Relaxed crystal structures

CuScS2 (P-3m1), relaxed in r2SCAN+rVV10:
{"group": "P-3m1", "cell": {"a": 3.749, "c": 12.094}, "sites": [["Sc", "2c", 0, 0, 0.2263], ["Cu", "2d", "1/3", "2/3", 0.5636], ["S", "2d", "1/3", "2/3", 0.3664], ["S", "2d", "1/3", "2/3", 0.8731]]}

Cu4Hf7S16 (R-3m), relaxed in r2SCAN+rVV10:
{"group": "R-3m", "cell": {"a": 7.325, "c": 35.472}, "sites": [["Hf", "3a", 0, 0, 0], ["Hf", "18h", 0.8308, 0.1692, 0.0867], ["Cu", "6c", 0, 0, 0.3546], ["Cu", "6c", 0, 0, 0.4606], ["S", "18h", 0.1612, 0.8388, 0.0422], ["S", "6c", 0, 0, 0.2898], ["S", "6c", 0, 0, 0.1242], ["S", "18h", 0.5061, 0.4939, 0.1244]]}

Cu8Ta2WS12 (I-42m), relaxed in r2SCAN+rVV10:
{"group": "I-42m", "cell": {"a": 5.449, "c": 31.507}, "sites": [["W", "2a", 0, 0, 0], ["Cu", "4c", 0, 0.5, 0], ["Cu", "4e", 0, 0, 0.0849], ["Ta", "4e", 0, 0, 0.1716], ["Cu", "8h", 0, 0.5, 0.1693], ["S", "8i", 0.2405, 0.2405, 0.0413], ["S", "8i", 0.244, 0.244, 0.8729], ["S", "8i", 0.2497, 0.2497, 0.2098]]}

Lu3CuS5 (P2/m), relaxed in r2SCAN+rVV10:
{"group": "P2/m", "cell": {"a": 6.644, "b": 3.85, "c": 30.685, "beta": 94.84}, "sites": [["Lu", "1a", 0, 0, 0], ["Lu", "1e", 0.5, 0.5, 0], ["Lu", "2m", 0.0839, 0, 0.1999], ["Lu", "2n", 0.5719, 0.5, 0.1974], ["Lu", "2m", 0.7777, 0, 0.3062], ["Lu", "2m", 0.4577, 0, 0.4075], ["Lu", "2n", 0.9688, 0.5, 0.4092], ["Cu", "2m", 0.7072, 0, 0.0751], ["Cu", "2m", 0.371, 0, 0.1236], ["S", "2m", 0.3544, 0, 0.0488], ["S", "2n", 0.8522, 0.5, 0.0495], ["S", "2m", 0.7264, 0, 0.1499], ["S", "2n", 0.22, 0.5, 0.1488], ["S", "2m", 0.4356, 0, 0.2464], ["S", "2n", 0.9216, 0.5, 0.2488], ["S", "2m", 0.1064, 0, 0.3528], ["S", "2n", 0.6172, 0.5, 0.3487], ["S", "2m", 0.8063, 0, 0.4491], ["S", "2n", 0.3204, 0.5, 0.45]]}

LuCuS2 (C2/m), relaxed in r2SCAN+rVV10:
{"group": "C2/m", "cell": {"a": 24.347, "b": 3.812, "c": 6.611, "beta": 94.08}, "sites": [["Lu", "4i", 0.1253, 0, 0.5352], ["Lu", "4i", 0.6258, 0, 0.0282], ["Cu", "4i", 0.0299, 0, 0.8332], ["Cu", "4i", 0.2139, 0, 0.2194], ["S", "4i", 0.0642, 0, 0.1821], ["S", "4i", 0.5622, 0, 0.6818], ["S", "4i", 0.1887, 0, 0.8797], ["S", "4i", 0.689, 0, 0.3837]]}

YCuS2 (C2/m), relaxed in r2SCAN+rVV10:
{"group": "C2/m", "cell": {"a": 36.744, "b": 3.88, "c": 6.75, "beta": 92.64}, "sites": [["Y", "2a", 0, 0, 0], ["Y", "2d", 0.5, 0, 0.5], ["Y", "4i", 0.1671, 0, 0.0453], ["Y", "4i", 0.6672, 0, 0.5389], ["Cu", "4i", 0.0628, 0, 0.6907], ["Cu", "4i", 0.1043, 0, 0.353], ["Cu", "4i", 0.2257, 0, 0.7207], ["S", "4i", 0.0419, 0, 0.3465], ["S", "4i", 0.5426, 0, 0.8416], ["S", "4i", 0.1254, 0, 0.6963], ["S", "4i", 0.6243, 0, 0.2], ["S", "4i", 0.2098, 0, 0.3871], ["S", "4i", 0.7102, 0, 0.8845]]}
